Relaxed crystal structures

WSiP3 (P-3m1), relaxed in r2SCAN:
{"group": "P-3m1", "cell": {"a": 3.433, "c": 17.995}, "sites": [["W", "2d", "1/3", "2/3", 0.1383], ["Si", "2c", 0, 0, 0.3428], ["P", "2c", 0, 0, 0.0601], ["P", "2c", 0, 0, 0.2179], ["P", "2d", "1/3", "2/3", 0.3996]]}

ReSiP (P3m1), relaxed in r2SCANh:
{"group": "P3m1", "cell": {"a": 3.249, "c": 5.226}, "sites": [["Re", "1a", 0, 0, 0], ["P", "1b", "1/3", "2/3", 0.2732], ["Si", "1b", "1/3", "2/3", 0.7027]]}

OsSi2P4 (P1), relaxed in r2SCAN:
{"group": "P1", "cell": {"a": 4.868, "b": 4.897, "c": 5.433, "alpha": 108.28, "beta": 107.45, "gamma": 96.03}, "sites": [["Os", "1a", 0, 0, 0], ["Si", "1a", 0.4018, 0.4107, 0.1363], ["Si", "1a", 0.7147, 0.1648, 0.6617], ["P", "1a", 0.5778, 0.5922, 0.8585], ["P", "1a", 0.8424, 0.3016, 0.3451], ["P", "1a", 0.2962, 0.8471, 0.3524], ["P", "1a", 0.156, 0.7128, 0.6559]]}

OsSi2P4 (Pc), relaxed in r2SCAN:
{"group": "Pc", "cell": {"a": 5.434, "b": 7.26, "c": 6.529, "beta": 117.22}, "sites": [["Os", "2a", 0, 0.241, 0], ["Si", "2a", 0.137, 0.2539, 0.4065], ["Si", "2a", 0.653, 0.468, 0.9349], ["P", "2a", 0.8583, 0.2514, 0.5845], ["P", "2a", 0.3436, 0.4743, 0.0707], ["P", "2a", 0.3528, 0.0202, 0.0732], ["P", "2a", 0.6649, 0.0219, 0.9386]]}

OsSi2P4 (Pc), relaxed in SCAN:
{"group": "Pc", "cell": {"a": 5.409, "b": 7.225, "c": 6.502, "beta": 117.16}, "sites": [["Os", "2a", 0, 0.2408, 0], ["Si", "2a", 0.1368, 0.2539, 0.4068], ["Si", "2a", 0.6527, 0.4679, 0.9351], ["P", "2a", 0.8579, 0.2513, 0.5854], ["P", "2a", 0.3429, 0.4739, 0.0711], ["P", "2a", 0.352, 0.0205, 0.074], ["P", "2a", 0.664, 0.0218, 0.9391]]}

OsSi2P4 (Cc), relaxed in r2SCAN:
{"group": "Cc", "cell": {"a": 6.532, "b": 7.257, "c": 10.864, "beta": 117.23}, "sites": [["Os", "4a", 0, -0.0026, 0], ["Si", "4a", 0.4068, 0.0012, 0.0681], ["Si", "4a", 0.9383, 0.2246, 0.831], ["P", "4a", 0.5852, 0.0045, 0.9287], ["P", "4a", 0.0716, 0.2265, 0.173], ["P", "4a", 0.0733, 0.7728, 0.1753], ["P", "4a", 0.9361, 0.7779, 0.8275]]}

OsSi2P4 (P1), relaxed in r2SCAN:
{"group": "P1", "cell": {"a": 5.505, "b": 5.531, "c": 5.489, "alpha": 112.85, "beta": 111.43, "gamma": 112.47}, "sites": [["Os", "1a", 0, 0, 0], ["Si", "1a", 0.4253, 0.9718, 0.267], ["P", "1a", 0.2659, 0.4375, 0.9662], ["P", "1a", 0.9684, 0.2692, 0.4388], ["P", "1a", 0.5562, 0.0245, 0.7306], ["Si", "1a", 0.7332, 0.5652, 0.0284], ["P", "1a", 0.032, 0.7302, 0.5707]]}
